Relaxed surfaces of LiInSiO4 (Pnma)

Miller indices refer to the conventional cell with roughly a = 10.5 Å, b = 6.1 Å, c = 4.8 Å. A slab's termination, or an adsorbate's site, needn't be the most stable one. Unless it was free, the lattice is the bulk crystal's, which may come from another functional.

A (010) slab (8 In, 8 Li, 32 O and 8 Si atoms), relaxed in r2SCAN:
56
Lattice="4.8466 0 0 0 10.4928 0 0 0 26.4875" pbc="T T F"
Li 4.662 0.277 7.31
O 3.509 1.852 7.437
O 4.002 7.343 7.538
O 3.204 9.99 8.418
O 1.09 1.152 8.547
O 4.026 4.771 8.508
Si 2.7 1.034 8.581
Si 4.583 6.293 8.615
In 4.789 2.936 8.764
O 1.335 6.346 8.782
In 2.473 8.074 8.77
O 3.428 1.637 9.968
O 3.795 6.853 10.03
Li 2.459 5.297 10.087
Li 4.78 0.067 10.343
O 1.316 8.834 10.426
O 1.104 3.532 10.451
In 2.512 2.359 11.747
O 3.63 4.212 11.688
Si 0.388 4.331 11.719
In 4.768 7.594 11.723
O 3.651 9.49 11.668
Si 2.044 9.582 11.71
O 1.382 0.574 11.751
O 1.04 5.808 11.782
O 1.107 3.529 12.988
O 1.336 8.771 12.975
Li 2.447 5.266 13.189
Li 0.023 10.473 13.299
O 3.53 1.717 13.499
O 3.759 6.968 13.513
In 0.089 2.888 14.741
O 3.805 4.672 14.737
O 3.464 9.931 14.705
Si 2.811 0.915 14.768
O 1.206 1.034 14.799
O 1.227 6.25 14.82
Si 4.467 6.157 14.777
In 2.345 8.146 14.765
O 3.527 1.714 16.037
Li 2.357 5.179 16.144
O 3.739 6.905 16.061
Li 0.035 10.442 16.401
O 1.005 3.61 16.52
O 1.371 8.886 16.457
In 2.365 2.31 17.723
In 0.05 7.665 17.718
O 3.758 9.393 17.706
O 3.514 4.094 17.941
Si 0.277 4.212 17.907
Si 2.159 9.446 17.873
O 1.602 0.475 17.98
O 0.781 5.749 18.069
O 1.578 8.397 18.949
O 1.086 3.394 19.05
Li 2.239 4.97 19.178

A (010) slab (8 In, 8 Li, 32 O and 8 Si atoms), relaxed in r2SCAN with the first 22 atoms held:
56
Lattice="4.8466 0 0 0 10.4928 0 0 0 26.2359" pbc="T T F"
O 1.416 0.57 11.725
In 2.536 2.356 11.725
O 3.62 4.228 11.725
Si 0.378 4.321 11.725
O 1.008 5.816 11.725
In 4.734 7.602 11.725
O 3.65 9.475 11.725
Si 2.045 9.567 11.725
O 1.114 3.539 12.992
O 1.31 8.786 12.992
Li 0 0 13.244
Li 2.423 5.246 13.244
O 3.537 1.707 13.495
O 3.733 6.953 13.495
Si 2.802 0.925 14.762
O 1.197 1.018 14.762
In 0.112 2.891 14.762
O 3.839 4.677 14.762
Si 4.468 6.172 14.762
O 1.226 6.265 14.762
In 2.311 8.137 14.762
O 3.431 9.923 14.762
Li 4.738 0.332 7.257
Li 2.532 5.578 7.257
O 3.551 1.874 7.367
O 3.719 7.12 7.367
O 3.979 4.742 8.302
O 3.291 9.988 8.302
Si 2.751 1.027 8.507
O 1.146 1.131 8.455
Si 4.519 6.273 8.507
O 1.278 6.378 8.455
In 4.823 2.91 8.769
In 2.446 8.156 8.769
O 3.452 1.62 9.905
O 3.818 6.867 9.905
O 1.095 3.563 10.41
O 1.329 8.809 10.41
Li 4.772 0.105 10.463
Li 2.498 5.351 10.463
O 3.536 1.727 15.989
O 3.733 6.973 15.989
O 1.097 3.602 16.451
Li 2.416 5.241 16.491
O 1.327 8.848 16.451
Li 0.007 10.487 16.491
O 3.558 4.113 17.71
O 3.712 9.36 17.71
O 1.619 0.524 17.812
In 2.421 2.391 17.786
Si 0.31 4.229 17.836
O 0.804 5.77 17.812
In 0.002 7.637 17.786
Si 2.114 9.475 17.836
O 0.949 3.285 18.972
O 1.474 8.531 18.972

A (101) slab (12 In, 12 Li, 48 O and 12 Si atoms), relaxed in r2SCAN:
84
Lattice="6.0737 0 0 0 11.558 0 0 0 27.5396" pbc="T T F"
Li 5.88 1.599 7.429
O 5.921 5.623 7.619
O 3.232 5.792 7.647
Li 2.954 7.662 7.666
O 4.604 0.451 7.843
O 1.468 0.821 8.192
In 1.552 4.828 8.396
Si 4.632 6.063 8.497
O 4.537 7.694 8.731
O 1.603 8.379 8.787
O 0.242 2.975 8.882
In 1.491 10.46 8.875
O 2.742 3.104 9.011
Si 4.546 0.029 9.342
Si 1.539 2.023 9.306
O 5.778 10.549 9.831
O 3.31 10.552 9.783
O 4.599 5.326 9.968
In 4.564 3.223 10.16
O 1.534 5.932 10.15
Si 1.536 7.543 10.19
O 4.534 1.149 10.531
In 4.556 8.833 10.494
O 1.521 1.458 10.819
O 0.266 7.931 11.158
O 2.795 7.912 11.192
Li 6.063 5.779 11.541
Li 3.094 0.012 11.614
Li 6.002 0.013 11.617
Li 3.048 5.792 11.584
O 3.298 3.708 11.996
O 5.837 3.703 11.987
O 4.547 10.118 12.281
In 1.531 2.697 12.622
O 1.52 10.435 12.587
Si 4.568 4.09 12.993
In 1.522 8.357 12.969
O 4.57 5.711 13.103
O 1.533 6.218 13.142
O 0.256 1.006 13.399
O 2.782 1.005 13.411
Si 4.553 9.536 13.773
Si 1.516 11.547 13.766
O 3.292 8.52 14.141
O 5.819 8.521 14.128
O 4.569 3.307 14.398
O 1.533 3.815 14.436
Si 1.532 5.436 14.546
In 4.559 1.168 14.57
In 4.568 6.829 14.918
O 4.557 10.649 14.952
O 1.51 10.966 15.259
O 0.261 5.818 15.544
O 2.8 5.823 15.552
Li 0.057 9.514 15.926
Li 2.965 9.513 15.923
Li 0.011 3.734 15.956
Li 3.027 3.746 15.998
O 5.832 1.614 16.348
O 3.303 1.595 16.382
O 4.558 8.068 16.721
In 1.519 0.693 17.045
O 1.497 8.376 17.008
Si 4.573 1.983 17.349
O 4.571 3.593 17.39
In 1.527 6.303 17.379
O 1.562 4.2 17.571
O 2.742 10.535 17.709
O 0.273 10.531 17.757
Si 4.576 7.503 18.233
Si 1.509 9.497 18.198
O 5.779 6.422 18.528
O 3.279 6.551 18.657
In 4.527 10.624 18.664
O 4.64 1.146 18.752
O 1.5 1.832 18.808
Si 1.595 3.463 19.043
In 4.588 4.698 19.144
O 4.505 8.705 19.347
O 1.568 9.075 19.696
Li 5.991 1.864 19.874
O 0.195 3.734 19.893
O 2.884 3.903 19.92
Li 2.843 7.927 20.11

A (001) slab (12 In, 12 Li, 48 O and 12 Si atoms), relaxed in r2SCAN:
84
Lattice="6.0737 0 0 0 10.4928 0 0 0 31.3029" pbc="T T F"
Li 3.16 10.288 7.752
Li 5.951 10.288 7.752
O 0.142 1.553 8.439
O 2.895 1.553 8.439
O 4.555 9.464 8.502
O 1.518 9.861 8.601
Si 1.518 1.006 9.136
In 4.555 2.201 9.616
In 1.518 8.293 10.015
Si 4.555 9.557 10.092
O 1.518 1.05 10.741
O 4.555 0.522 10.797
O 3.315 3.501 10.81
O 5.796 3.501 10.81
O 1.518 6.437 10.798
O 3.303 8.798 10.834
O 5.808 8.798 10.834
O 4.555 5.891 11.067
Si 4.555 4.368 11.525
In 1.518 2.929 11.811
Li 3.097 0.015 12.14
Li 6.014 0.015 12.14
In 4.555 7.551 12.253
Si 1.518 6.222 12.389
O 1.518 4.7 12.935
O 4.555 4.218 13.15
O 0.271 6.969 13.201
O 2.765 6.969 13.201
O 0.255 1.719 13.278
O 2.782 1.719 13.278
O 4.555 9.467 13.276
O 1.518 9.934 13.429
Si 1.518 0.955 14.03
In 4.555 2.391 14.261
Li 0.002 5.26 14.398
Li 3.035 5.26 14.398
In 1.518 8.168 14.608
Si 4.555 9.606 14.877
O 4.555 0.628 15.451
O 1.518 1.05 15.631
O 3.284 8.837 15.617
O 5.826 8.837 15.617
O 3.284 3.591 15.686
O 5.826 3.591 15.686
O 1.518 6.297 15.672
O 4.555 5.875 15.852
Si 4.555 4.36 16.425
In 1.518 2.922 16.694
Li 0.002 0.014 16.905
Li 3.035 0.014 16.905
In 4.555 7.637 17.042
Si 1.518 6.201 17.273
O 1.518 4.688 17.874
O 4.555 4.221 18.027
O 0.255 6.965 18.025
O 2.782 6.965 18.025
O 0.271 1.723 18.102
O 2.765 1.723 18.102
O 4.555 9.465 18.153
O 1.518 9.946 18.368
Si 1.518 0.976 18.914
In 4.555 2.305 19.05
Li 3.097 5.262 19.163
Li 6.014 5.262 19.163
In 1.518 8.176 19.492
Si 4.555 9.614 19.778
O 4.555 0.645 20.236
O 1.518 1.19 20.505
O 3.303 3.551 20.469
O 5.808 3.551 20.469
O 4.555 5.768 20.506
O 3.315 8.748 20.493
O 5.796 8.748 20.493
O 1.518 6.297 20.562
Si 4.555 4.31 21.211
In 1.518 3.047 21.288
In 4.555 7.447 21.687
Si 1.518 6.252 22.167
O 1.518 4.615 22.702
O 4.555 4.217 22.801
O 0.142 6.8 22.864
O 2.895 6.8 22.864
Li 3.16 5.042 23.551
Li 5.951 5.042 23.551

A (121) slab (20 In, 20 Li, 80 O and 20 Si atoms), relaxed in r2SCAN with the first 48 atoms held:
140
Lattice="11.4388 0 0 4.1069 10.8037 0 0 0 26.758" pbc="T T F"
O 6.368 5.484 11.27
O 12.273 5.947 11.264
Si 12.806 7.479 11.295
In 5.449 3.528 11.383
O 3.572 4.754 11.356
O 4.5 1.652 11.535
In 7.312 8.902 11.499
O 10.034 2.06 11.755
O 1.251 2.769 11.755
O 9.19 9.975 12.09
O 7.237 2.667 12.169
O 15.177 9.874 12.504
O 6.393 10.583 12.504
O 7.82 0.187 12.724
In 9.115 3.741 12.76
O 12.856 7.889 12.903
In 10.978 9.115 12.876
Si 3.621 5.164 12.963
O 4.155 6.695 12.995
O 10.059 7.159 12.989
O 7.404 7.787 13.317
Li 4.107 0.613 13.379
Li 9.826 0.613 13.379
Si 7.287 1.56 13.404
O 4.917 4.242 13.441
Li 6.16 6.015 13.379
Li 11.88 6.015 13.379
Si 5.033 10.47 13.354
O 2.261 4.871 13.769
O 8.166 5.334 13.763
Si 8.699 6.866 13.795
In 1.342 2.915 13.882
O 10.903 4.141 13.855
O 11.832 1.039 14.034
In 3.206 8.289 13.998
O 5.927 1.447 14.254
O 8.583 2.156 14.254
O 5.083 9.362 14.589
O 3.131 2.054 14.668
O 11.07 9.261 15.003
O 13.725 9.97 15.003
O 7.82 10.378 15.223
In 5.008 3.128 15.259
O 8.749 7.276 15.402
In 6.871 8.502 15.375
Si 10.953 4.551 15.463
O 11.486 6.082 15.494
O 5.952 6.546 15.488
O 4.26 3.915 7.109
O 7.777 0.416 7.511
O 4.426 1.29 7.641
O 10.177 1.977 7.782
O 6.771 8.586 7.904
O 12.354 7.82 7.989
O 9.675 8.869 8.04
In 8.135 10.132 8.021
In 5.66 4.988 8.125
Si 4.002 2.743 8.227
Si 11.893 6.339 8.227
O 10.395 5.82 8.282
Si 8.919 1.152 8.381
Li 11.983 1.892 8.423
O 13.132 5.405 8.444
Li 8.777 7.296 8.404
Li 2.908 7.555 8.43
O 4.117 9.199 8.381
Li 6.414 1.599 8.478
O 4.861 6.767 8.581
Si 5.418 8.312 8.734
O 7.614 5.33 8.807
In 11.437 9.575 8.821
In 9.524 3.904 8.895
O 2.6 2.692 9.036
O 8.13 2.392 9.192
O 5.266 3.227 9.279
O 13.276 10.784 9.574
O 11.339 3.379 9.783
O 6.332 0.363 9.986
O 7.793 10.508 10.066
O 0.494 0.862 10.195
In 1.829 4.313 10.238
In 15.017 9.827 10.333
Si 7.73 5.759 10.434
O 5.553 8.505 10.392
O 8.279 7.282 10.467
O 14.17 7.796 10.502
Li 2.45 1.155 10.836
O 11.529 8.401 10.779
Si 5.014 0.279 10.875
Li 8.09 1.202 10.87
Si 11.395 2.197 10.932
O 9.034 4.854 10.897
Li 4.497 6.848 10.949
Li 10.186 6.714 11.076
Li 2.134 5.315 15.682
Li 7.823 5.182 15.809
Si 12.364 9.833 15.826
Li 0.124 0.024 15.888
Li 5.764 0.071 15.922
Si 3.2 0.947 15.883
O 3.287 7.176 15.861
O 12.23 3.628 15.979
O 9.59 4.234 16.256
O 4.042 4.747 16.291
Si 4.59 6.271 16.324
In 8.742 2.202 16.425
O 6.768 3.525 16.366
In 10.492 7.716 16.52
O 7.719 0.364 16.563
O 4.528 1.522 16.692
O 1.882 0.863 16.772
O 12.42 8.65 16.975
O 10.484 1.246 17.184
O 7.055 8.802 17.479
O 4.19 9.638 17.566
O 9.72 9.337 17.722
In 12.323 2.455 17.937
In 14.235 8.126 17.863
Si 6.903 3.718 18.024
O 4.707 6.7 17.951
O 7.46 5.262 18.177
Li 9.412 4.475 18.328
O 10.628 6.624 18.314
Li 11.776 10.137 18.335
Li 5.907 10.43 18.28
Si 10.733 0.074 18.377
O 8.204 2.83 18.377
Li 3.543 4.734 18.354
Si 11.866 5.69 18.531
O 13.364 6.21 18.476
Si 8.319 9.287 18.531
In 6.66 7.042 18.633
In 4.186 1.898 18.737
O 2.646 3.161 18.718
O 11.405 4.21 18.769
O 5.549 3.443 18.854
O 13.583 10.053 18.976
O 7.895 10.74 19.117
O 0.436 0.81 19.247
O 8.061 8.115 19.649
